Relaxed surfaces of KBi2Ta16Hf (P4mm)

Miller indices refer to the conventional cell with roughly a = 3.4 Å, c = 35.3 Å. A slab's termination, or an adsorbate's site, needn't be the most stable one. Unless it was free, the lattice is the bulk crystal's, which may come from another functional.

A (001) slab (4 Bi, 2 Hf, 2 K and 32 Ta atoms), relaxed in r2SCAN+rVV10 with the first 34 atoms held:
40
Lattice="4.7409 0 0 0 4.7409 0 0 0 50.7445" pbc="T T F"
Ta 0 0 12.331
Ta 2.37 2.37 12.331
Ta 2.37 0 13.808
Ta 0 2.37 13.808
Ta 0 0 15.4
Ta 2.37 2.37 15.4
Ta 2.37 0 17.051
Ta 0 2.37 17.051
Ta 0 0 18.652
Ta 2.37 2.37 18.652
Ta 2.37 0 20.269
Ta 0 2.37 20.269
Ta 0 0 21.885
Ta 2.37 2.37 21.885
Ta 2.37 0 23.497
Ta 0 2.37 23.497
Ta 0 0 25.112
Ta 2.37 2.37 25.112
Ta 2.37 0 26.722
Ta 0 2.37 26.722
Ta 0 0 28.335
Ta 2.37 2.37 28.335
Ta 2.37 0 29.95
Ta 0 2.37 29.95
Ta 0 0 31.549
Ta 2.37 2.37 31.549
Ta 2.37 0 33.176
Ta 0 2.37 33.176
Ta 0 0 34.814
Ta 2.37 2.37 34.814
Ta 2.37 0 36.357
Ta 0 2.37 36.357
Hf 0 0 38.101
Hf 2.37 2.37 38.101
K 0 0 7.838
Bi 2.37 0 10.478
Bi 0 2.37 10.478
Bi 2.37 0 40.219
Bi 0 2.37 40.219
K 2.37 2.37 42.902

A (111) slab (10 Bi, 5 Hf, 5 K and 80 Ta atoms), relaxed in r2SCAN+rVV10 with the first 35 atoms held:
100
Lattice="4.7409 0 0 2.3705 35.2643 0 0 0 27.2044" pbc="T T F"
Ta 4.741 23.425 11.562
Ta 2.37 25.047 11.671
Ta 4.741 26.682 11.781
Ta 2.37 28.221 11.885
Hf 4.741 29.962 12.002
Bi 2.37 32.069 12.144
K 4.741 34.814 12.329
Bi 4.741 2.237 12.51
Ta 2.37 4.091 12.635
Ta 4.741 5.564 12.734
Ta 2.37 7.153 12.841
Ta 4.741 8.8 12.952
Ta 2.37 10.398 13.06
Ta 4.741 12.011 13.169
Ta 2.37 13.623 13.277
Ta 4.741 15.231 13.386
Ta 2.37 16.843 13.494
Ta 4.741 18.449 13.602
Ta 2.37 20.058 13.711
Ta 4.741 21.669 13.819
Ta 2.37 23.265 13.927
Ta 4.741 24.888 14.036
Ta 2.37 26.522 14.146
Ta 4.741 28.062 14.25
Hf 2.37 29.802 14.367
Bi 4.741 31.909 14.509
K 2.37 34.655 14.694
Bi 2.37 2.078 14.875
Ta 4.741 3.931 15
Ta 2.37 5.405 15.099
Ta 4.741 6.994 15.206
Ta 2.37 8.64 15.317
Ta 4.741 10.238 15.425
Ta 2.37 11.852 15.534
Ta 4.741 13.464 15.642
Bi 4.741 3.513 6.792
Ta 2.37 4.641 7.898
Ta 4.741 6.139 8.09
Ta 2.37 7.599 8.254
Ta 4.741 9.216 8.399
Ta 2.37 10.741 8.491
Ta 4.741 12.339 8.609
Bi 4.741 31.24 8.629
K 2.37 34.187 8.629
Ta 2.37 13.95 8.717
Ta 4.741 15.537 8.814
Ta 2.37 17.164 8.921
Ta 4.741 18.752 9.03
Ta 2.37 20.357 9.139
Ta 4.741 21.985 9.236
Ta 2.37 23.559 9.339
Ta 4.741 25.204 9.451
Ta 2.37 26.803 9.55
Ta 4.741 28.319 9.602
Hf 2.37 30.131 9.781
Bi 2.37 2.446 9.886
Ta 4.741 4.245 10.112
Ta 2.37 5.763 10.383
Ta 4.741 7.368 10.551
Ta 2.37 8.99 10.652
Ta 4.741 10.584 10.768
Ta 2.37 12.18 10.855
Ta 4.741 13.795 10.957
Ta 2.37 15.397 11.06
Ta 4.741 17.003 11.164
Ta 2.37 18.609 11.275
Ta 4.741 20.218 11.375
Ta 2.37 21.829 11.483
Ta 2.37 15.066 15.725
Ta 4.741 16.669 15.829
Ta 2.37 18.277 15.927
Ta 4.741 19.881 16.036
Ta 2.37 21.487 16.131
Ta 4.741 23.086 16.219
Ta 2.37 24.692 16.324
Ta 4.741 26.329 16.433
Ta 2.37 27.915 16.575
Hf 4.741 29.615 16.878
Bi 2.37 31.615 17.204
Ta 2.37 3.845 17.288
Ta 4.741 5.362 17.422
Ta 2.37 6.864 17.451
Ta 4.741 8.519 17.555
Ta 2.37 10.076 17.66
Ta 4.741 11.698 17.76
K 4.741 34.963 17.802
Ta 2.37 13.326 17.865
Ta 4.741 14.913 17.979
Ta 2.37 16.54 18.077
Bi 4.741 2.5 18.184
Ta 4.741 18.121 18.173
Ta 2.37 19.723 18.272
Ta 4.741 21.358 18.378
Ta 2.37 22.902 18.485
Ta 4.741 24.502 18.574
Ta 2.37 26.075 18.7
Ta 4.741 27.496 18.899
Hf 2.37 29.215 19.131
Bi 4.741 29.928 20.617
K 2.37 32.456 20.939

A (101) slab (8 Bi, 4 Hf, 4 K and 64 Ta atoms), relaxed in r2SCAN+rVV10 with the first 29 atoms held:
80
Lattice="3.3523 0 0 0 35.3439 0 0 0 28.6726" pbc="T T F"
Ta 1.676 8.78 12.021
Ta 0 26.622 12.037
Ta 1.676 11.984 12.327
Hf 0 29.894 12.349
Ta 1.676 15.197 12.633
K 0 34.736 12.811
Ta 1.676 18.408 12.939
Ta 0 3.922 13.242
Ta 1.676 21.621 13.245
Ta 0 6.978 13.533
Ta 1.676 24.832 13.551
Ta 0 10.215 13.842
Ta 1.676 27.999 13.852
Ta 0 13.433 14.148
Bi 1.676 31.838 14.218
Ta 0 16.646 14.454
Bi 1.676 1.914 14.735
Ta 0 19.854 14.76
Ta 1.676 5.234 15.051
Ta 0 23.054 15.065
Ta 1.676 8.462 15.358
Ta 0 26.304 15.375
Ta 1.676 11.666 15.664
Hf 0 29.576 15.686
Ta 1.676 14.879 15.97
K 0 34.418 16.148
Ta 1.676 18.09 16.276
Ta 0 3.604 16.579
Ta 1.676 21.303 16.582
Bi 1.676 3.4 7.26
Ta 0 17.319 8.042
Ta 0 20.447 8.324
Ta 1.676 6.023 8.544
K 0 0.316 8.626
Ta 0 23.637 8.619
Ta 1.676 9.184 8.931
Ta 0 26.787 8.923
Hf 0 29.895 8.982
Ta 1.676 12.331 9.218
Ta 1.676 15.498 9.279
Ta 0 4.236 9.675
Ta 1.676 18.673 9.655
Ta 1.676 21.909 9.924
Ta 0 7.368 10.224
Ta 1.676 25.106 10.261
Bi 1.676 32.105 10.257
Ta 1.676 28.288 10.534
Ta 0 10.566 10.557
Ta 0 13.762 10.82
Ta 0 16.925 11.103
Bi 1.676 2.306 11.213
Ta 0 20.157 11.413
Ta 1.676 5.523 11.66
Ta 0 23.351 11.729
Ta 0 6.704 16.847
Ta 1.676 24.508 16.851
Ta 0 9.903 17.172
Ta 1.676 27.777 17.307
Ta 0 13.149 17.495
Ta 0 16.313 17.783
Bi 1.676 31.143 17.847
Ta 0 19.523 18.07
Ta 0 22.727 18.339
Ta 1.676 5.043 18.387
Bi 1.676 1.852 18.629
Ta 1.676 8.189 18.663
Ta 0 25.918 18.658
Ta 1.676 11.399 18.936
Ta 1.676 14.553 19.315
Ta 1.676 17.747 19.366
Hf 0 29.1 19.41
Ta 1.676 20.989 19.665
Ta 1.676 24.101 19.99
Ta 0 3.853 20.107
Ta 0 6.558 20.126
Ta 0 9.65 20.292
Ta 1.676 27.047 20.423
Ta 0 12.744 20.566
K 0 32.577 20.723
Bi 1.676 29.527 22.034

A (112) slab (10 Bi, 5 Hf, 5 K and 80 Ta atoms), relaxed in r2SCAN+rVV10 with the first 34 atoms held:
100
Lattice="4.7409 0 0 0 35.5025 0 0 0 27.0905" pbc="T T F"
Ta 0 10.17 11.616
Ta 0 28.032 11.631
Ta 2.37 11.772 11.832
Hf 2.37 29.76 11.864
Ta 0 13.373 12.048
Bi 0 31.854 12.146
Ta 2.37 14.971 12.263
Ta 0 16.571 12.478
K 2.37 34.581 12.513
Ta 2.37 18.167 12.693
Bi 0 1.748 12.873
Ta 0 19.766 12.909
Ta 2.37 3.588 13.121
Ta 2.37 21.366 13.124
Ta 0 5.052 13.318
Ta 0 22.951 13.338
Ta 2.37 6.63 13.531
Ta 2.37 24.563 13.555
Ta 0 8.266 13.751
Ta 0 26.186 13.774
Ta 2.37 9.853 13.965
Ta 2.37 27.716 13.98
Ta 0 11.456 14.181
Hf 0 29.444 14.213
Ta 2.37 13.057 14.397
Bi 2.37 31.537 14.495
Ta 0 14.654 14.612
Ta 2.37 16.255 14.828
K 0 34.264 14.862
Ta 0 17.85 15.043
Bi 2.37 1.431 15.222
Ta 2.37 19.449 15.258
Ta 0 3.272 15.47
Ta 0 21.049 15.474
K 2.37 1.16 6.476
Bi 0 3.511 7.146
Ta 0 17.265 8.136
Ta 2.37 18.853 8.194
Ta 2.37 4.504 8.437
Ta 0 20.321 8.383
Bi 2.37 31.185 8.504
Ta 2.37 22.006 8.63
Ta 0 5.964 8.693
Ta 0 23.535 8.811
Ta 2.37 7.378 8.958
Ta 2.37 25.15 9.026
Ta 0 8.982 9.189
Ta 0 26.75 9.224
K 0 33.941 9.225
Ta 2.37 10.506 9.382
Ta 2.37 28.237 9.381
Ta 0 12.08 9.581
Hf 0 30.032 9.633
Ta 2.37 13.672 9.776
Ta 0 15.189 9.989
Ta 2.37 16.817 10.044
Bi 2.37 2.119 10.235
Ta 0 18.467 10.444
Ta 0 3.923 10.579
Ta 2.37 20.062 10.632
Ta 0 21.673 10.817
Ta 2.37 5.415 10.979
Ta 2.37 23.269 11.044
Ta 0 7.009 11.249
Ta 0 24.86 11.245
Ta 2.37 8.608 11.442
Ta 2.37 26.479 11.471
Ta 2.37 4.776 15.629
Ta 2.37 22.629 15.64
Ta 0 6.369 15.827
Ta 0 24.222 15.839
Ta 2.37 7.964 16.049
Ta 2.37 25.857 16.052
Ta 0 9.562 16.253
Ta 0 27.425 16.29
Ta 2.37 11.159 16.455
Ta 0 12.757 16.643
Hf 2.37 29.128 16.673
Ta 2.37 14.406 17.041
Ta 0 16.033 17.101
Bi 0 31.185 17.068
Ta 2.37 17.562 17.318
Ta 0 19.153 17.497
Ta 2.37 3.072 17.714
Ta 2.37 20.763 17.687
Ta 0 4.572 17.935
Ta 0 22.316 17.886
Ta 2.37 6.083 18.077
Ta 2.37 23.938 18.069
Ta 0 7.73 18.279
Ta 0 25.479 18.283
Bi 0 1.661 18.497
Ta 2.37 9.229 18.479
K 2.37 34.143 18.478
Ta 2.37 26.938 18.557
Ta 0 10.9 18.712
Ta 2.37 12.369 18.901
Hf 0 28.759 18.851
Ta 0 13.951 18.958
Bi 2.37 29.322 20.329

A (113) slab (10 Bi, 5 Hf, 5 K and 80 Ta atoms), relaxed in r2SCAN+rVV10 with the first 55 atoms held:
100
Lattice="4.7409 0 0 2.3705 35.896 0 0 0 30.3271" pbc="T T F"
Ta 2.37 11.33 12.044
Ta 4.741 24.45 12.278
Bi 4.741 1.259 12.427
Ta 4.741 12.914 12.364
Ta 2.37 26.056 12.602
Ta 2.37 14.494 12.684
Ta 2.37 3.079 12.795
Ta 4.741 27.568 12.908
Ta 4.741 16.077 13.003
Ta 4.741 4.527 13.088
Ta 2.37 17.655 13.322
Hf 2.37 29.278 13.253
Ta 2.37 6.088 13.403
Ta 4.741 19.236 13.642
Ta 4.741 7.706 13.73
Bi 4.741 31.348 13.672
Ta 2.37 9.275 14.047
Ta 2.37 20.818 13.962
K 2.37 34.045 14.217
Ta 4.741 22.386 14.279
Ta 4.741 10.86 14.368
Ta 2.37 23.981 14.601
Ta 2.37 12.444 14.688
Bi 2.37 0.789 14.75
Ta 4.741 25.586 14.925
Ta 4.741 14.024 15.007
Ta 4.741 2.61 15.118
Ta 2.37 27.099 15.231
Ta 2.37 15.607 15.327
Ta 2.37 4.058 15.411
Ta 4.741 17.185 15.646
Hf 4.741 28.808 15.577
Ta 4.741 5.618 15.726
Ta 2.37 18.766 15.965
Bi 2.37 30.878 15.995
Ta 2.37 7.236 16.053
Ta 4.741 20.349 16.285
Ta 4.741 8.806 16.371
K 4.741 33.575 16.54
Ta 2.37 21.917 16.602
Ta 2.37 10.391 16.691
Ta 4.741 23.511 16.924
Ta 4.741 11.974 17.011
Bi 4.741 0.32 17.074
Ta 2.37 25.117 17.249
Ta 2.37 13.555 17.33
Ta 2.37 2.14 17.442
Ta 4.741 26.629 17.555
Ta 4.741 3.588 17.734
Ta 4.741 15.137 17.65
Hf 2.37 28.338 17.9
Ta 2.37 5.149 18.05
Ta 2.37 16.716 17.969
Ta 4.741 18.297 18.289
Bi 4.741 30.409 18.319
Bi 4.741 3.586 6.71
K 4.741 0.381 7.71
Ta 2.37 4.354 8.127
Ta 4.741 5.792 8.552
Ta 2.37 7.193 8.9
Ta 4.741 8.758 9.256
Ta 2.37 10.224 9.525
Bi 2.37 1.915 9.831
Ta 4.741 11.785 9.856
Ta 2.37 13.375 10.174
Ta 4.741 3.631 10.292
Ta 4.741 14.932 10.484
Ta 2.37 5.073 10.771
Ta 2.37 16.528 10.804
Ta 4.741 18.103 11.123
Ta 4.741 6.628 11.168
K 4.741 34.399 11.204
Ta 2.37 19.665 11.449
Bi 2.37 31.482 11.389
Ta 2.37 8.21 11.482
Ta 4.741 9.769 11.797
Ta 4.741 21.285 11.773
Ta 2.37 22.857 12.069
Ta 4.741 6.81 18.269
Ta 2.37 8.326 18.57
Ta 2.37 19.867 18.566
Ta 4.741 9.952 18.884
Ta 4.741 21.427 18.856
Ta 2.37 11.53 19.203
Ta 2.37 23.013 19.167
Ta 4.741 13.101 19.527
Ta 4.741 24.613 19.483
Ta 2.37 14.696 19.85
Ta 2.37 26.141 19.885
K 2.37 32.577 19.876
Ta 4.741 16.264 20.165
Hf 4.741 27.751 20.374
Ta 2.37 17.847 20.474
Ta 4.741 19.41 20.795
Ta 2.37 20.965 21.092
Bi 2.37 29.291 21.051
Ta 4.741 22.479 21.368
Ta 2.37 23.998 21.776
Ta 4.741 25.4 22.044
Hf 2.37 26.764 22.699

A (113) slab (10 Bi, 5 Hf, 5 K and 80 Ta atoms), relaxed in r2SCAN+rVV10 with the first 36 atoms held:
100
Lattice="4.7409 0 0 2.3705 35.896 0 0 0 27.1191" pbc="T T F"
Ta 2.37 3.079 11.492
Ta 4.741 27.568 11.605
Ta 4.741 16.077 11.701
Ta 4.741 4.527 11.785
Ta 2.37 17.655 12.019
Hf 2.37 29.278 11.95
Ta 2.37 6.088 12.1
Ta 4.741 19.236 12.339
Ta 4.741 7.706 12.427
Bi 4.741 31.348 12.369
Ta 2.37 9.275 12.744
Ta 2.37 20.818 12.659
K 2.37 34.045 12.914
Ta 4.741 22.386 12.976
Ta 4.741 10.86 13.065
Ta 2.37 23.981 13.298
Bi 2.37 0.789 13.447
Ta 2.37 12.444 13.385
Ta 4.741 25.586 13.623
Ta 4.741 14.024 13.704
Ta 4.741 2.61 13.815
Ta 2.37 27.099 13.928
Ta 2.37 15.607 14.024
Ta 2.37 4.058 14.108
Ta 4.741 17.185 14.343
Hf 4.741 28.808 14.274
Ta 4.741 5.618 14.423
Ta 2.37 18.766 14.662
Bi 2.37 30.878 14.692
Ta 2.37 7.236 14.75
Ta 4.741 20.349 14.982
Ta 4.741 8.806 15.068
K 4.741 33.575 15.237
Ta 2.37 21.917 15.299
Ta 2.37 10.391 15.388
Ta 4.741 23.511 15.621
K 4.741 0.482 6.917
Bi 2.37 2.683 7.955
Ta 4.741 8.735 8.148
Ta 2.37 10.338 8.287
Ta 2.37 21.796 8.375
Ta 4.741 23.349 8.531
Ta 4.741 11.759 8.558
Bi 2.37 30.927 8.693
Ta 2.37 24.827 8.814
Ta 2.37 13.397 8.922
Ta 4.741 26.443 9.139
Ta 4.741 3.706 9.197
Ta 4.741 14.946 9.192
Ta 2.37 27.921 9.387
Ta 2.37 5.149 9.516
Ta 2.37 16.501 9.477
K 4.741 33.645 9.611
Hf 4.741 29.689 9.737
Ta 4.741 18.102 9.772
Ta 4.741 6.549 9.867
Ta 2.37 8.178 10.012
Ta 2.37 19.597 10.074
Ta 4.741 21.211 10.251
Ta 4.741 9.768 10.527
Ta 2.37 11.341 10.822
Ta 2.37 22.832 10.757
Bi 4.741 1.278 10.868
Ta 4.741 24.414 11.041
Ta 4.741 12.93 11.089
Ta 2.37 26.025 11.342
Ta 2.37 14.509 11.416
Ta 4.741 11.974 15.675
Ta 2.37 25.111 15.884
Bi 4.741 0.343 16.018
Ta 2.37 13.563 16.002
Ta 4.741 26.659 16.23
Ta 2.37 2.116 16.319
Ta 4.741 15.159 16.276
Ta 4.741 3.674 16.387
Ta 2.37 16.74 16.566
Hf 2.37 28.364 16.707
Ta 2.37 5.287 16.769
Ta 4.741 6.889 16.971
Ta 4.741 18.369 17.085
Ta 2.37 19.994 17.244
Bi 4.741 30.397 17.242
Ta 2.37 8.405 17.319
Ta 4.741 9.988 17.604
Ta 4.741 21.466 17.552
Ta 2.37 23.077 17.816
Ta 2.37 11.541 17.88
Ta 4.741 13.117 18.15
Ta 4.741 24.606 18.115
Ta 2.37 26.059 18.437
Ta 4.741 1.984 18.493
Ta 2.37 14.764 18.514
Ta 2.37 3.387 18.704
Ta 4.741 4.876 18.779
Ta 4.741 16.202 18.798
Ta 2.37 17.789 18.944
Hf 4.741 27.865 18.853
K 2.37 33.472 18.889
Bi 2.37 0.477 19.257
Bi 2.37 28.322 20.363

A (102) slab (8 Bi, 4 Hf, 4 K and 64 Ta atoms), relaxed in r2SCAN+rVV10 with the first 46 atoms held:
80
Lattice="3.3523 0 0 0 35.8177 0 0 0 31.5831" pbc="T T F"
Ta 1.676 18.321 12.12
Ta 0 10.08 12.256
Bi 1.676 1.732 12.372
Hf 0 29.812 12.604
Ta 1.676 21.492 12.725
Ta 0 13.256 12.861
Ta 1.676 5.008 12.996
Ta 1.676 24.661 13.328
Ta 0 16.426 13.466
K 0 34.59 13.514
Ta 1.676 8.193 13.603
Ta 1.676 27.785 13.924
Ta 0 19.592 14.069
Ta 1.676 11.355 14.206
Ta 0 3.243 14.366
Bi 1.676 31.573 14.646
Ta 0 22.749 14.671
Ta 1.676 14.525 14.81
Ta 0 6.258 14.941
Ta 0 25.956 15.282
Ta 1.676 17.693 15.413
Ta 0 9.453 15.549
Bi 1.676 1.105 15.665
Hf 0 29.185 15.897
Ta 1.676 20.864 16.018
Ta 0 12.628 16.155
Ta 1.676 4.38 16.289
Ta 1.676 24.033 16.621
Ta 0 15.798 16.759
K 0 33.963 16.807
Ta 1.676 7.566 16.896
Ta 1.676 27.158 17.217
Ta 0 18.964 17.362
Ta 1.676 10.727 17.499
Ta 0 2.616 17.659
Bi 1.676 30.946 17.939
Ta 0 22.122 17.964
Ta 1.676 13.898 18.103
Ta 0 5.631 18.234
Ta 0 25.328 18.575
Ta 1.676 17.066 18.707
Ta 0 8.825 18.843
Bi 1.676 0.477 18.958
Hf 0 28.557 19.19
Ta 1.676 20.236 19.311
Ta 0 12.001 19.448
Ta 0 5.111 7.733
Bi 1.676 2.778 8.539
Ta 0 7.693 8.491
Ta 0 10.686 9.207
Ta 1.676 5.744 9.729
Ta 0 13.847 9.807
K 0 35.536 9.786
Ta 1.676 8.828 10.362
Ta 0 17 10.408
Ta 1.676 11.985 10.935
Ta 0 3.833 10.982
Ta 0 20.184 11.004
Bi 1.676 32.042 11.242
Ta 1.676 15.147 11.539
Ta 0 23.34 11.596
Ta 0 6.9 11.687
Ta 0 26.517 12.223
Ta 1.676 3.829 19.378
Ta 1.676 23.378 19.851
Ta 1.676 6.993 19.973
Ta 0 15.173 20.026
Ta 1.676 10.146 20.565
Ta 0 18.337 20.635
Ta 1.676 26.589 20.585
K 0 32.842 20.564
Ta 1.676 13.325 21.163
Ta 0 21.503 21.218
Bi 1.676 29.733 21.618
Ta 1.676 16.476 21.758
Ta 0 24.636 21.753
Ta 1.676 19.656 22.355
Hf 0 27.499 22.877
Ta 1.676 22.771 23.007
Ta 1.676 25.397 23.755

A (100) slab (8 Bi, 4 Hf, 4 K and 64 Ta atoms), relaxed in r2SCAN+rVV10 with the first 30 atoms held:
80
Lattice="3.3523 0 0 0 35.1845 0 0 0 28.9693" pbc="T T F"
Bi 1.676 2.722 12.808
Ta 1.676 6.056 12.808
Ta 1.676 9.299 12.808
Ta 1.676 12.517 12.808
Ta 1.676 15.745 12.808
Ta 1.676 18.97 12.808
Ta 1.676 22.198 12.808
Ta 1.676 25.424 12.808
Ta 1.676 28.605 12.808
Bi 1.676 32.461 12.808
K 0 0.028 14.485
Ta 0 4.579 14.485
Ta 0 7.648 14.485
Ta 0 10.9 14.485
Ta 0 14.133 14.485
Ta 0 17.36 14.485
Ta 0 20.583 14.485
Ta 0 23.797 14.485
Ta 0 27.062 14.485
Hf 0 30.349 14.485
Bi 1.676 2.722 16.161
Ta 1.676 6.056 16.161
Ta 1.676 9.299 16.161
Ta 1.676 12.517 16.161
Ta 1.676 15.745 16.161
Ta 1.676 18.97 16.161
Ta 1.676 22.198 16.161
Ta 1.676 25.424 16.161
Ta 1.676 28.605 16.161
Bi 1.676 32.461 16.161
K 0 34.033 6.944
Bi 1.676 31.35 8.564
Bi 1.676 3.226 8.77
Ta 1.676 6.075 9.671
Ta 1.676 9.326 9.706
Ta 1.676 12.514 9.705
Ta 1.676 15.743 9.706
Ta 1.676 18.973 9.711
Ta 1.676 22.217 9.703
Ta 1.676 25.41 9.7
Ta 1.676 28.569 9.707
K 0 0.152 10.648
Ta 0 4.451 11.013
Hf 0 30.483 11.04
Ta 0 7.665 11.15
Ta 0 10.905 11.168
Ta 0 14.132 11.155
Ta 0 17.358 11.154
Ta 0 20.589 11.153
Ta 0 23.806 11.17
Ta 0 27.05 11.154
Ta 0 7.664 17.802
Ta 0 10.899 17.841
Ta 0 23.796 17.822
Ta 0 27.098 17.847
Ta 0 4.513 17.915
Ta 0 14.133 17.853
Ta 0 17.357 17.857
Ta 0 20.57 17.854
Hf 0 30.425 17.912
K 0 34.947 18.669
Ta 1.676 25.398 19.437
Ta 1.676 6.148 19.505
Ta 1.676 9.307 19.465
Ta 1.676 12.517 19.5
Ta 1.676 15.739 19.506
Ta 1.676 18.966 19.508
Ta 1.676 22.19 19.487
Ta 1.676 28.623 19.565
Bi 1.676 3.01 20.086
Bi 1.676 31.859 20.232
Ta 0 10.913 20.949
Ta 0 23.784 20.943
Ta 0 14.132 20.958
Ta 0 17.352 20.954
Ta 0 20.59 20.951
Ta 0 26.886 20.975
Ta 0 7.824 21.078
Ta 0 5.144 21.346
Hf 0 29.71 21.561

A (103) slab (8 Bi, 4 Hf, 4 K and 64 Ta atoms), relaxed in r2SCAN+rVV10 with the first 30 atoms held:
80
Lattice="3.3523 0 0 0 36.5937 0 0 0 28.2486" pbc="T T F"
Ta 1.676 8.48 11.939
Bi 1.676 32.593 11.859
Ta 0 26.941 11.986
Ta 0 3.481 12.254
Ta 1.676 21.804 12.261
Ta 0 16.692 12.543
Ta 1.676 11.575 12.824
Hf 0 30.102 12.89
Ta 0 6.433 13.098
Ta 1.676 24.905 13.148
Bi 1.676 1.235 13.355
Ta 0 19.79 13.429
Ta 1.676 14.678 13.711
Ta 0 9.559 13.991
Ta 1.676 27.964 14.022
K 0 34.778 14.226
Ta 1.676 4.441 14.272
Ta 0 22.881 14.312
Ta 1.676 17.779 14.597
Ta 0 12.667 14.88
Bi 1.676 31.672 15.082
Ta 1.676 7.559 15.163
Ta 0 26.02 15.21
Ta 0 2.56 15.477
Ta 1.676 20.882 15.484
Ta 0 15.77 15.767
Ta 1.676 10.653 16.047
Hf 0 29.18 16.113
Ta 0 5.511 16.321
Ta 1.676 23.984 16.371
K 0 36.558 7.338
Ta 1.676 6.627 7.99
Ta 0 24.738 8.162
Bi 1.676 33.368 8.323
Ta 1.676 19.626 8.42
Ta 0 14.539 8.702
Ta 0 4.66 8.852
Ta 1.676 9.446 8.896
Ta 1.676 22.725 9.033
Ta 0 27.803 9.039
Ta 0 17.61 9.328
Ta 1.676 12.507 9.601
Hf 0 31.056 9.554
Bi 1.676 2.33 9.753
Ta 0 7.441 9.959
Ta 1.676 25.787 9.993
Ta 0 20.672 10.222
Ta 1.676 15.568 10.511
Ta 0 10.501 10.776
Ta 1.676 28.988 10.779
K 0 35.754 10.798
Ta 1.676 5.376 10.985
Ta 0 23.772 11.069
Ta 1.676 18.679 11.34
Ta 0 13.572 11.628
Ta 0 18.888 16.682
Ta 1.676 13.783 16.963
Bi 1.676 0.427 17.118
Ta 0 8.672 17.235
Ta 1.676 27.079 17.346
Ta 1.676 3.647 17.512
Ta 0 21.946 17.527
Ta 1.676 16.888 17.801
K 0 33.287 17.968
Ta 0 11.792 18.079
Ta 1.676 6.699 18.328
Ta 0 25.02 18.345
Bi 1.676 30.112 18.643
Ta 1.676 19.951 18.71
Ta 0 2.096 18.988
Ta 0 14.851 18.979
Ta 1.676 9.734 19.254
Ta 1.676 23.002 19.416
Ta 0 4.753 19.595
Ta 0 17.92 19.607
Hf 0 27.789 19.699
Ta 1.676 12.827 19.888
Ta 0 7.725 20.16
Ta 1.676 25.609 20.378
Bi 1.676 2.886 21.376

A (100) slab (8 Bi, 4 Hf, 4 K and 64 Ta atoms), relaxed in r2SCAN+rVV10 with the first 40 atoms held:
80
Lattice="3.3523 0 0 0 35.1845 0 0 0 27.2932" pbc="T T F"
K 0 0.028 11.132
Ta 0 4.579 11.132
Ta 0 7.648 11.132
Ta 0 10.9 11.132
Ta 0 14.133 11.132
Ta 0 17.36 11.132
Ta 0 20.583 11.132
Ta 0 23.797 11.132
Ta 0 27.062 11.132
Hf 0 30.349 11.132
Bi 1.676 2.722 12.808
Ta 1.676 6.056 12.808
Ta 1.676 9.299 12.808
Ta 1.676 12.517 12.808
Ta 1.676 15.745 12.808
Ta 1.676 18.97 12.808
Ta 1.676 22.198 12.808
Ta 1.676 25.424 12.808
Ta 1.676 28.605 12.808
Bi 1.676 32.461 12.808
K 0 0.028 14.485
Ta 0 4.579 14.485
Ta 0 7.648 14.485
Ta 0 10.9 14.485
Ta 0 14.133 14.485
Ta 0 17.36 14.485
Ta 0 20.583 14.485
Ta 0 23.797 14.485
Ta 0 27.062 14.485
Hf 0 30.349 14.485
Bi 1.676 2.722 16.161
Ta 1.676 6.056 16.161
Ta 1.676 9.299 16.161
Ta 1.676 12.517 16.161
Ta 1.676 15.745 16.161
Ta 1.676 18.97 16.161
Ta 1.676 22.198 16.161
Ta 1.676 25.424 16.161
Ta 1.676 28.605 16.161
Bi 1.676 32.461 16.161
K 0 0.065 7.305
Ta 0 5.098 7.634
Hf 0 30.074 7.795
Ta 0 7.8 7.874
Ta 0 10.913 8.031
Ta 0 14.144 8.024
Ta 0 17.359 8.03
Ta 0 20.588 8.025
Ta 0 23.788 8.011
Ta 0 26.957 8.016
Bi 1.676 32.365 8.948
Bi 1.676 2.974 8.954
Ta 1.676 6.138 9.452
Ta 1.676 9.298 9.488
Ta 1.676 12.52 9.477
Ta 1.676 15.745 9.48
Ta 1.676 18.972 9.479
Ta 1.676 22.196 9.479
Ta 1.676 25.401 9.5
Ta 1.676 28.589 9.474
Ta 0 7.672 17.82
Ta 0 10.91 17.8
Ta 0 14.133 17.813
Ta 0 17.357 17.815
Ta 0 20.587 17.816
Ta 0 23.804 17.797
Ta 0 27.051 17.82
Ta 0 4.444 17.945
Hf 0 30.466 17.893
K 0 34.71 18.928
Ta 1.676 6.071 19.283
Ta 1.676 9.333 19.261
Ta 1.676 12.519 19.265
Ta 1.676 15.741 19.264
Ta 1.676 18.971 19.257
Ta 1.676 22.213 19.264
Ta 1.676 25.404 19.26
Ta 1.676 28.579 19.273
Bi 1.676 3.261 20.184
Bi 1.676 31.32 20.381
